Relaxed structures from a DFT study of Ir(cyclo[CCH2CH2CHCHCH2CH2CH])Cp adsorbed on Ir(211)

They can include metastable forms and reference structures, such as a clean host or a free molecule. Learned potentials proposed many of the starting structures, and made any amorphous part.

A slab (C13H16Ir121), relaxed in rev-vdW-DF2 with the first 60 atoms held:
150
Lattice="13.643 0 0 -2.7286 13.3674 0 0 0 27.5" pbc="T T F"
Ir 6.822 0 6
Ir -0.273 1.337 6
Ir 6.276 2.674 6
Ir -0.819 4.01 6
Ir 5.73 5.347 6
Ir -1.364 6.684 6
Ir 5.184 8.02 6
Ir -1.91 9.357 6
Ir 4.639 10.694 6
Ir -2.456 12.031 6
Ir 2.183 0.446 6.788
Ir 8.732 1.782 6.788
Ir 1.637 3.119 6.788
Ir 8.186 4.456 6.788
Ir 1.091 5.792 6.788
Ir 7.64 7.129 6.788
Ir 0.546 8.466 6.788
Ir 7.094 9.803 6.788
Ir 0 11.139 6.788
Ir 6.549 12.476 6.788
Ir 11.187 0.891 7.575
Ir 4.093 2.228 7.575
Ir 10.642 3.565 7.575
Ir 3.547 4.901 7.575
Ir 10.096 6.238 7.575
Ir 3.002 7.575 7.575
Ir 9.55 8.912 7.575
Ir 2.456 10.248 7.575
Ir 9.004 11.585 7.575
Ir 1.91 12.922 7.575
Ir 0 0 8.363
Ir 6.549 1.337 8.363
Ir -0.546 2.674 8.363
Ir 6.003 4.01 8.363
Ir -1.091 5.347 8.363
Ir 5.457 6.684 8.363
Ir -1.637 8.02 8.363
Ir 4.912 9.357 8.363
Ir -2.183 10.694 8.363
Ir 4.366 12.031 8.363
Ir 9.004 0.446 9.151
Ir 1.91 1.782 9.151
Ir 8.459 3.119 9.151
Ir 1.364 4.456 9.151
Ir 7.913 5.792 9.151
Ir 0.819 7.129 9.151
Ir 7.367 8.466 9.151
Ir 0.273 9.803 9.151
Ir 6.822 11.139 9.151
Ir -0.273 12.476 9.151
Ir 4.366 0.891 9.938
Ir 10.914 2.228 9.938
Ir 3.82 3.565 9.938
Ir 10.369 4.901 9.938
Ir 3.274 6.238 9.938
Ir 9.823 7.575 9.938
Ir 2.729 8.912 9.938
Ir 9.277 10.248 9.938
Ir 2.183 11.585 9.938
Ir 8.732 12.922 9.938
Ir 13.343 1.332 10.715
Ir 6.25 2.671 10.72
Ir 12.8 4.004 10.712
Ir 5.703 5.349 10.726
Ir 12.26 6.666 10.702
Ir 5.16 8.021 10.731
Ir 11.706 9.347 10.726
Ir 4.622 10.688 10.723
Ir 11.161 12.029 10.711
Ir 4.068 13.362 10.721
Ir 2.149 0.442 11.452
Ir 8.694 1.776 11.456
Ir 1.604 3.12 11.452
Ir 8.149 4.458 11.46
Ir 1.064 5.787 11.462
Ir 7.612 7.128 11.465
Ir 0.509 8.453 11.483
Ir 7.072 9.795 11.466
Ir -0.037 11.116 11.479
Ir 6.513 12.467 11.459
Ir 11.191 0.888 12.262
Ir 4.096 2.245 12.257
Ir 10.641 3.574 12.262
Ir 3.549 4.934 12.277
Ir 10.093 6.249 12.269
Ir 2.998 7.589 12.296
Ir 9.548 8.911 12.277
Ir 2.459 10.236 12.278
Ir 9.014 11.578 12.267
Ir 1.918 12.915 12.261
Ir 13.64 0.005 13.127
Ir 6.538 1.337 13.143
Ir 13.087 2.668 13.134
Ir 5.986 4.011 13.143
Ir 12.538 5.337 13.112
Ir 5.454 6.695 13.145
Ir 11.993 7.982 13.109
Ir 4.928 9.355 13.149
Ir 11.455 10.712 13.141
Ir 4.361 12.022 13.138
Ir 8.978 0.443 13.778
Ir 1.883 1.784 13.778
Ir 8.425 3.115 13.777
Ir 1.341 4.425 13.766
Ir 7.89 5.792 13.785
Ir 0.777 7.1 13.815
Ir 7.381 8.464 13.802
Ir 0.206 9.836 13.812
Ir 6.816 11.137 13.788
Ir -0.302 12.512 13.783
Ir 4.264 0.891 14.499
Ir 10.801 2.208 14.497
Ir 3.721 3.54 14.504
Ir 10.267 4.852 14.496
Ir 2.068 11.623 14.492
Ir 8.626 12.934 14.504
Ir 3.135 6.211 14.598
Ir 9.795 7.511 14.628
Ir 2.598 8.959 14.581
Ir 9.261 10.296 14.587
Ir -1.855 9.087 15.485
C 0.52 6.994 15.925
H -0.18 6.182 16.153
C 1.966 6.752 16.336
C 0.12 8.387 16.395
C 1.471 9.093 16.442
C 10.048 10.3 16.415
H -1.81 11.569 16.526
C 2.512 8.103 16.605
C 9.787 7.456 16.786
H 7.723 8.093 16.796
H 1.548 10.073 16.923
C 11.354 10.654 16.898
H 9.622 6.385 16.998
H 2.17 5.942 17.052
H 11.833 7.023 17.14
H 8.043 10.358 17.12
C 11.17 7.898 17.174
H 3.43 8.261 17.174
H -0.2 8.343 17.45
C 8.652 8.29 17.352
C 8.962 9.806 17.371
C -1.914 10.189 18.294
H 8.459 7.966 18.393
H 9.231 10.129 18.39
H -0.831 10.346 18.417
C 11.379 8.689 18.498
H -1.456 8.207 19.071
H 10.485 8.584 19.13
H 11.246 10.816 19.068

A slab (C13H16Ir121), relaxed in rev-vdW-DF2 with the first 60 atoms held:
150
Lattice="13.643 0 0 -2.7286 13.3674 0 0 0 27.5" pbc="T T F"
Ir 6.822 0 6
Ir -0.273 1.337 6
Ir 6.276 2.674 6
Ir -0.819 4.01 6
Ir 5.73 5.347 6
Ir -1.364 6.684 6
Ir 5.184 8.02 6
Ir -1.91 9.357 6
Ir 4.639 10.694 6
Ir -2.456 12.031 6
Ir 2.183 0.446 6.788
Ir 8.732 1.782 6.788
Ir 1.637 3.119 6.788
Ir 8.186 4.456 6.788
Ir 1.091 5.792 6.788
Ir 7.64 7.129 6.788
Ir 0.546 8.466 6.788
Ir 7.094 9.803 6.788
Ir 0 11.139 6.788
Ir 6.549 12.476 6.788
Ir 11.187 0.891 7.575
Ir 4.093 2.228 7.575
Ir 10.642 3.565 7.575
Ir 3.547 4.901 7.575
Ir 10.096 6.238 7.575
Ir 3.002 7.575 7.575
Ir 9.55 8.912 7.575
Ir 2.456 10.248 7.575
Ir 9.004 11.585 7.575
Ir 1.91 12.922 7.575
Ir 0 0 8.363
Ir 6.549 1.337 8.363
Ir -0.546 2.674 8.363
Ir 6.003 4.01 8.363
Ir -1.091 5.347 8.363
Ir 5.457 6.684 8.363
Ir -1.637 8.02 8.363
Ir 4.912 9.357 8.363
Ir -2.183 10.694 8.363
Ir 4.366 12.031 8.363
Ir 9.004 0.446 9.151
Ir 1.91 1.782 9.151
Ir 8.459 3.119 9.151
Ir 1.364 4.456 9.151
Ir 7.913 5.792 9.151
Ir 0.819 7.129 9.151
Ir 7.367 8.466 9.151
Ir 0.273 9.803 9.151
Ir 6.822 11.139 9.151
Ir -0.273 12.476 9.151
Ir 4.366 0.891 9.938
Ir 10.914 2.228 9.938
Ir 3.82 3.565 9.938
Ir 10.369 4.901 9.938
Ir 3.274 6.238 9.938
Ir 9.823 7.575 9.938
Ir 2.729 8.912 9.938
Ir 9.277 10.248 9.938
Ir 2.183 11.585 9.938
Ir 8.732 12.922 9.938
Ir 13.345 1.336 10.705
Ir 6.252 2.666 10.722
Ir 12.796 4.008 10.702
Ir 5.709 5.345 10.717
Ir 12.249 6.687 10.727
Ir 5.16 8.019 10.723
Ir 11.709 9.345 10.717
Ir 4.627 10.694 10.715
Ir 11.167 12.018 10.712
Ir 4.079 13.362 10.716
Ir 1.049 5.791 11.449
Ir 2.139 0.424 11.476
Ir 8.702 1.77 11.461
Ir 1.604 3.112 11.456
Ir 8.153 4.447 11.455
Ir 7.609 7.124 11.464
Ir 0.498 8.467 11.477
Ir 7.066 9.798 11.458
Ir -0.047 11.129 11.495
Ir 6.521 12.464 11.467
Ir 4.097 2.224 12.25
Ir 11.184 0.885 12.272
Ir 10.642 3.552 12.26
Ir 3.561 4.903 12.251
Ir 10.105 6.228 12.269
Ir 3.001 7.583 12.255
Ir 9.561 8.933 12.278
Ir 2.439 10.255 12.255
Ir 9.006 11.576 12.255
Ir 1.906 12.917 12.252
Ir 13.63 0.023 13.105
Ir -0.551 2.695 13.057
Ir 5.989 4.004 13.135
Ir -1.087 5.346 13.12
Ir 5.451 6.682 13.133
Ir 4.898 9.364 13.146
Ir 11.44 10.727 13.144
Ir 6.528 1.335 13.153
Ir 4.352 12.027 13.155
Ir 11.998 8.001 13.292
Ir 8.949 0.437 13.774
Ir 1.909 1.798 13.785
Ir 8.421 3.099 13.775
Ir 1.36 4.457 13.78
Ir 7.876 5.763 13.783
Ir 0.85 7.099 13.772
Ir 7.317 8.476 13.783
Ir 6.8 11.123 13.796
Ir 0.23 9.82 13.88
Ir -0.298 12.497 13.89
Ir 4.275 0.891 14.505
Ir 3.731 3.553 14.5
Ir 10.257 4.844 14.496
Ir 3.204 6.216 14.504
Ir 9.648 7.529 14.496
Ir 2.658 8.891 14.501
Ir 2.103 11.581 14.508
Ir 10.854 2.274 14.603
Ir 9.253 10.207 14.617
Ir 8.624 12.886 14.555
H 13.281 1.713 15.227
C -1.412 8.081 15.492
Ir 11.09 12.134 15.451
C -0.778 9.423 15.72
H -0.803 7.206 15.763
C 12.525 1.833 16.02
C 11.509 0.853 16.068
C 10.852 8.083 16.08
C 10.495 9.513 16.311
C -1.871 10.321 16.285
H 0.085 9.378 16.407
H 1.562 1.775 16.656
H 10.659 7.367 16.895
H -0.083 3.411 17.065
H 9.861 0.106 17.234
C -0.436 2.38 17.23
H 9.813 9.704 17.153
H -1.54 10.642 17.288
C -2.071 13.318 17.302
C 10.894 0.457 17.37
C 0.803 1.464 17.401
H -1.104 12.859 17.548
C 10.461 12.462 17.569
H 8.497 11.741 17.803
H 10.849 1.332 18.041
C 9.017 12.695 17.993
H 12.571 2.379 18.128
H 10.764 11.528 18.052
H 1.263 1.666 18.388
H 9.028 12.814 19.093

A slab (C13H16Ir121), relaxed in rev-vdW-DF2 with the first 60 atoms held:
150
Lattice="13.643 0 0 -2.7286 13.3674 0 0 0 27.5" pbc="T T F"
Ir 6.822 0 6
Ir -0.273 1.337 6
Ir 6.276 2.674 6
Ir -0.819 4.01 6
Ir 5.73 5.347 6
Ir -1.364 6.684 6
Ir 5.184 8.02 6
Ir -1.91 9.357 6
Ir 4.639 10.694 6
Ir -2.456 12.031 6
Ir 2.183 0.446 6.788
Ir 8.732 1.782 6.788
Ir 1.637 3.119 6.788
Ir 8.186 4.456 6.788
Ir 1.091 5.792 6.788
Ir 7.64 7.129 6.788
Ir 0.546 8.466 6.788
Ir 7.094 9.803 6.788
Ir 0 11.139 6.788
Ir 6.549 12.476 6.788
Ir 11.187 0.891 7.575
Ir 4.093 2.228 7.575
Ir 10.642 3.565 7.575
Ir 3.547 4.901 7.575
Ir 10.096 6.238 7.575
Ir 3.002 7.575 7.575
Ir 9.55 8.912 7.575
Ir 2.456 10.248 7.575
Ir 9.004 11.585 7.575
Ir 1.91 12.922 7.575
Ir 0 0 8.363
Ir 6.549 1.337 8.363
Ir -0.546 2.674 8.363
Ir 6.003 4.01 8.363
Ir -1.091 5.347 8.363
Ir 5.457 6.684 8.363
Ir -1.637 8.02 8.363
Ir 4.912 9.357 8.363
Ir -2.183 10.694 8.363
Ir 4.366 12.031 8.363
Ir 9.004 0.446 9.151
Ir 1.91 1.782 9.151
Ir 8.459 3.119 9.151
Ir 1.364 4.456 9.151
Ir 7.913 5.792 9.151
Ir 0.819 7.129 9.151
Ir 7.367 8.466 9.151
Ir 0.273 9.803 9.151
Ir 6.822 11.139 9.151
Ir -0.273 12.476 9.151
Ir 4.366 0.891 9.938
Ir 10.914 2.228 9.938
Ir 3.82 3.565 9.938
Ir 10.369 4.901 9.938
Ir 3.274 6.238 9.938
Ir 9.823 7.575 9.938
Ir 2.729 8.912 9.938
Ir 9.277 10.248 9.938
Ir 2.183 11.585 9.938
Ir 8.732 12.922 9.938
Ir 6.81 -0.001 10.717
Ir 13.341 1.331 10.727
Ir 6.263 2.664 10.714
Ir 12.796 4.011 10.71
Ir 5.708 5.34 10.716
Ir 12.255 6.68 10.704
Ir 5.162 8.016 10.716
Ir 11.704 9.358 10.727
Ir 4.612 10.693 10.723
Ir 11.165 12.024 10.73
Ir 1.059 5.785 11.448
Ir 7.605 7.12 11.45
Ir 0.506 8.464 11.447
Ir 2.138 0.428 11.489
Ir 8.705 1.769 11.464
Ir 1.592 3.096 11.473
Ir 8.151 4.44 11.46
Ir 7.06 9.8 11.456
Ir -0.046 11.141 11.478
Ir 6.522 12.472 11.464
Ir 3.551 4.897 12.246
Ir 3.009 7.578 12.249
Ir 11.19 0.891 12.288
Ir 4.086 2.22 12.255
Ir 10.645 3.563 12.26
Ir 10.105 6.225 12.261
Ir 9.559 8.903 12.257
Ir 2.453 10.256 12.257
Ir 9.012 11.607 12.274
Ir 1.893 12.925 12.256
Ir 13.628 0.025 13.145
Ir 6.537 1.329 13.149
Ir 13.089 2.706 13.134
Ir 5.98 4.005 13.133
Ir -1.088 5.353 13.116
Ir 5.44 6.673 13.137
Ir -1.635 8.007 13.117
Ir 4.901 9.352 13.131
Ir 4.358 12.043 13.149
Ir -2.177 10.663 13.297
Ir 8.996 0.434 13.802
Ir 8.423 3.107 13.777
Ir 1.367 4.483 13.76
Ir 7.863 5.779 13.768
Ir 0.811 7.127 13.78
Ir 7.318 8.442 13.772
Ir 0.31 9.77 13.773
Ir 6.769 11.138 13.783
Ir 1.882 1.765 13.857
Ir -0.321 12.492 13.899
Ir 4.288 0.886 14.513
Ir 3.733 3.553 14.495
Ir 10.237 4.909 14.489
Ir 3.194 6.224 14.497
Ir 9.695 7.52 14.484
Ir 2.662 8.885 14.504
Ir 9.112 10.175 14.482
Ir 2.115 11.563 14.503
Ir 10.793 2.267 14.584
Ir 8.739 12.846 14.599
C -1.882 10.713 15.484
Ir 13.264 1.438 15.566
H -1.231 9.864 15.749
C -1.316 12.079 15.762
H -0.603 5.011 15.945
H 1.325 3.638 15.969
C 10.376 10.629 16.042
C 9.94 12.03 16.282
H -0.449 12.058 16.443
C -2.468 12.896 16.361
C 11.46 2.487 16.454
C 0.46 3.279 16.547
C -0.55 4.357 16.831
H 10.935 4.556 16.777
H 10.205 9.892 16.842
H 11.014 0.463 16.952
C 11.692 3.819 17.133
H 9.232 12.121 17.114
C 11.698 1.285 17.18
H 1.721 1.73 17.282
C 0.711 2.146 17.353
H -2.222 13.101 17.414
H -0.178 4.995 17.657
H 11.516 3.709 18.217
C 12.285 1.226 18.572
C -0.001 1.944 18.688
H 12.405 0.164 18.836
H -0.131 2.936 19.153
H 11.556 1.629 19.3
H 0.656 1.379 19.365

A slab (C13H16Ir121), relaxed in rev-vdW-DF2 with the first 60 atoms held:
150
Lattice="13.643 0 0 -2.7286 13.3674 0 0 0 27.5" pbc="T T F"
Ir 6.822 0 6
Ir -0.273 1.337 6
Ir 6.276 2.674 6
Ir -0.819 4.01 6
Ir 5.73 5.347 6
Ir -1.364 6.684 6
Ir 5.184 8.02 6
Ir -1.91 9.357 6
Ir 4.639 10.694 6
Ir -2.456 12.031 6
Ir 2.183 0.446 6.788
Ir 8.732 1.782 6.788
Ir 1.637 3.119 6.788
Ir 8.186 4.456 6.788
Ir 1.091 5.792 6.788
Ir 7.64 7.129 6.788
Ir 0.546 8.466 6.788
Ir 7.094 9.803 6.788
Ir 0 11.139 6.788
Ir 6.549 12.476 6.788
Ir 11.187 0.891 7.575
Ir 4.093 2.228 7.575
Ir 10.642 3.565 7.575
Ir 3.547 4.901 7.575
Ir 10.096 6.238 7.575
Ir 3.002 7.575 7.575
Ir 9.55 8.912 7.575
Ir 2.456 10.248 7.575
Ir 9.004 11.585 7.575
Ir 1.91 12.922 7.575
Ir 0 0 8.363
Ir 6.549 1.337 8.363
Ir -0.546 2.674 8.363
Ir 6.003 4.01 8.363
Ir -1.091 5.347 8.363
Ir 5.457 6.684 8.363
Ir -1.637 8.02 8.363
Ir 4.912 9.357 8.363
Ir -2.183 10.694 8.363
Ir 4.366 12.031 8.363
Ir 9.004 0.446 9.151
Ir 1.91 1.782 9.151
Ir 8.459 3.119 9.151
Ir 1.364 4.456 9.151
Ir 7.913 5.792 9.151
Ir 0.819 7.129 9.151
Ir 7.367 8.466 9.151
Ir 0.273 9.803 9.151
Ir 6.822 11.139 9.151
Ir -0.273 12.476 9.151
Ir 4.366 0.891 9.938
Ir 10.914 2.228 9.938
Ir 3.82 3.565 9.938
Ir 10.369 4.901 9.938
Ir 3.274 6.238 9.938
Ir 9.823 7.575 9.938
Ir 2.729 8.912 9.938
Ir 9.277 10.248 9.938
Ir 2.183 11.585 9.938
Ir 8.732 12.922 9.938
Ir 13.344 1.335 10.719
Ir 6.253 2.667 10.72
Ir 12.798 4.005 10.72
Ir 5.704 5.348 10.729
Ir 12.257 6.677 10.717
Ir 5.157 8.011 10.729
Ir 11.705 9.351 10.724
Ir 4.611 10.685 10.721
Ir 11.165 12.026 10.713
Ir 4.067 13.361 10.717
Ir 2.151 0.443 11.458
Ir 8.7 1.77 11.456
Ir 1.607 3.116 11.462
Ir 8.155 4.454 11.458
Ir 1.064 5.785 11.46
Ir 7.605 7.121 11.462
Ir 0.512 8.457 11.457
Ir 7.056 9.794 11.457
Ir -0.042 11.133 11.46
Ir 6.515 12.465 11.452
Ir 11.194 0.878 12.262
Ir 4.09 2.254 12.289
Ir 10.644 3.578 12.266
Ir 3.555 4.912 12.294
Ir 10.092 6.263 12.289
Ir 3.012 7.55 12.293
Ir 9.527 8.919 12.276
Ir 2.457 10.24 12.259
Ir 9.016 11.585 12.255
Ir 1.915 12.934 12.262
Ir 6.55 1.322 13.144
Ir 6.014 3.995 13.099
Ir 12.548 5.353 13.139
Ir 11.986 8.022 13.125
Ir 4.897 9.361 13.138
Ir 11.446 10.7 13.134
Ir 4.363 12.022 13.14
Ir 10.911 13.365 13.13
Ir 13.09 2.668 13.15
Ir 5.455 6.667 13.249
Ir 8.989 0.426 13.781
Ir 1.888 1.772 13.781
Ir 8.447 3.091 13.776
Ir 1.316 4.439 13.767
Ir 7.937 5.706 13.803
Ir 0.768 7.14 13.779
Ir 7.283 8.47 13.814
Ir 0.243 9.805 13.78
Ir 6.812 11.12 13.776
Ir -0.295 12.477 13.782
Ir 4.269 0.848 14.502
Ir 10.824 2.185 14.5
Ir 10.315 4.839 14.514
Ir 2.603 8.924 14.5
Ir 2.073 11.566 14.5
Ir 8.639 12.89 14.5
Ir 3.811 3.569 14.559
Ir 3.135 6.26 14.592
Ir 9.693 7.563 14.564
Ir 9.224 10.241 14.58
Ir 6.75 6.707 15.784
H 11.491 8.534 16.179
C 9.425 9.134 16.244
C 4.791 4.165 16.39
C 10.484 8.181 16.448
H 9.83 5.3 16.512
C 3.357 4.05 16.588
C 2.794 5.422 16.601
C 3.882 6.368 16.591
H 5.483 3.379 16.702
C 5.188 5.617 16.672
H 7.447 9.851 16.663
H 1.79 5.638 16.966
H 3.794 7.363 17.033
H 2.858 3.221 17.095
C 8.326 9.492 17.22
C 9.534 5.911 17.424
C 8.03 6.038 17.433
H 11.511 6.662 17.503
C 10.502 7.104 17.53
H 7.574 5.063 17.652
H 5.484 5.568 17.743
H 8.722 10.384 17.747
C 7.274 7.182 17.826
H 9.784 5.224 18.255
C 7.847 8.506 18.287
H 6.353 6.956 18.375
H 10.41 7.569 18.526
H 7.05 9.035 18.835
H 8.639 8.32 19.029

A slab (C13H16Ir121), relaxed in rev-vdW-DF2 with the first 60 atoms held:
150
Lattice="13.643 0 0 -2.7286 13.3674 0 0 0 27.5" pbc="T T F"
Ir 6.822 0 6
Ir -0.273 1.337 6
Ir 6.276 2.674 6
Ir -0.819 4.01 6
Ir 5.73 5.347 6
Ir -1.364 6.684 6
Ir 5.184 8.02 6
Ir -1.91 9.357 6
Ir 4.639 10.694 6
Ir -2.456 12.031 6
Ir 2.183 0.446 6.788
Ir 8.732 1.782 6.788
Ir 1.637 3.119 6.788
Ir 8.186 4.456 6.788
Ir 1.091 5.792 6.788
Ir 7.64 7.129 6.788
Ir 0.546 8.466 6.788
Ir 7.094 9.803 6.788
Ir 0 11.139 6.788
Ir 6.549 12.476 6.788
Ir 11.187 0.891 7.575
Ir 4.093 2.228 7.575
Ir 10.642 3.565 7.575
Ir 3.547 4.901 7.575
Ir 10.096 6.238 7.575
Ir 3.002 7.575 7.575
Ir 9.55 8.912 7.575
Ir 2.456 10.248 7.575
Ir 9.004 11.585 7.575
Ir 1.91 12.922 7.575
Ir 0 0 8.363
Ir 6.549 1.337 8.363
Ir -0.546 2.674 8.363
Ir 6.003 4.01 8.363
Ir -1.091 5.347 8.363
Ir 5.457 6.684 8.363
Ir -1.637 8.02 8.363
Ir 4.912 9.357 8.363
Ir -2.183 10.694 8.363
Ir 4.366 12.031 8.363
Ir 9.004 0.446 9.151
Ir 1.91 1.782 9.151
Ir 8.459 3.119 9.151
Ir 1.364 4.456 9.151
Ir 7.913 5.792 9.151
Ir 0.819 7.129 9.151
Ir 7.367 8.466 9.151
Ir 0.273 9.803 9.151
Ir 6.822 11.139 9.151
Ir -0.273 12.476 9.151
Ir 4.366 0.891 9.938
Ir 10.914 2.228 9.938
Ir 3.82 3.565 9.938
Ir 10.369 4.901 9.938
Ir 3.274 6.238 9.938
Ir 9.823 7.575 9.938
Ir 2.729 8.912 9.938
Ir 9.277 10.248 9.938
Ir 2.183 11.585 9.938
Ir 8.732 12.922 9.938
Ir 13.344 1.331 10.719
Ir 6.25 2.667 10.714
Ir 12.799 4.006 10.716
Ir 5.705 5.344 10.715
Ir 12.258 6.68 10.719
Ir 5.158 8.018 10.718
Ir 11.712 9.353 10.741
Ir 4.618 10.689 10.715
Ir 11.161 12.02 10.736
Ir 4.07 13.361 10.714
Ir 1.602 3.113 11.45
Ir 2.15 0.432 11.46
Ir 8.698 1.776 11.453
Ir 8.155 4.453 11.452
Ir 1.055 5.796 11.462
Ir 7.612 7.127 11.459
Ir 0.513 8.47 11.483
Ir 7.062 9.795 11.46
Ir -0.03 11.121 11.485
Ir 6.513 12.467 11.457
Ir 11.198 0.883 12.268
Ir 4.098 2.227 12.251
Ir 10.648 3.578 12.262
Ir 3.547 4.913 12.253
Ir 10.096 6.258 12.277
Ir 3.005 7.588 12.262
Ir 9.54 8.916 12.283
Ir 2.416 10.244 12.267
Ir 9.013 11.559 12.299
Ir 1.921 12.919 12.255
Ir 0.005 0.005 13.138
Ir 6.545 1.335 13.133
Ir 13.094 2.676 13.138
Ir 5.987 4.003 13.133
Ir -1.092 5.353 13.134
Ir 5.453 6.685 13.143
Ir 11.988 8 13.134
Ir 4.89 9.365 13.14
Ir 4.345 12.029 13.134
Ir 11.447 10.721 13.16
Ir 8.972 0.447 13.776
Ir 1.888 1.794 13.779
Ir 8.428 3.119 13.775
Ir 1.341 4.454 13.781
Ir 7.874 5.764 13.766
Ir 0.836 7.124 13.782
Ir 7.316 8.445 13.753
Ir 6.778 11.155 13.767
Ir -0.251 12.518 13.779
Ir 0.216 9.843 14.087
Ir 4.295 0.92 14.494
Ir 10.796 2.212 14.497
Ir 3.724 3.552 14.496
Ir 10.258 4.859 14.505
Ir 3.207 6.196 14.495
Ir 8.606 12.934 14.503
Ir 9.737 7.533 14.589
Ir 2.679 8.904 14.565
Ir 9.132 10.256 14.646
Ir 2.184 11.583 14.56
Ir 11.673 9.166 15.504
H 0.758 7.368 16.084
C -0.241 10.173 16.079
H -0.283 12.356 16.095
H 7.246 9.328 16.509
C 8.336 9.282 16.461
C 9.078 7.993 16.583
C 2.729 9.488 16.598
C 2.442 10.987 16.594
H 3.813 9.358 16.77
C 9.203 10.372 16.819
C -0.11 11.494 16.775
H 3.38 11.525 16.818
C -0.371 9.023 16.932
H 8.551 7.119 16.98
C 0.626 7.91 17.043
C 10.404 8.357 17.134
C 10.497 9.796 17.227
H 8.854 11.335 17.193
C 1.296 11.582 17.417
C 1.993 8.478 17.5
H 2.669 7.618 17.64
H -0.876 11.577 17.568
H 1.523 12.639 17.627
H 10.994 7.654 17.721
H 0.284 7.157 17.772
H -0.739 9.295 17.938
H 11.14 10.319 17.935
H 1.253 11.064 18.395
H 1.854 8.93 18.503
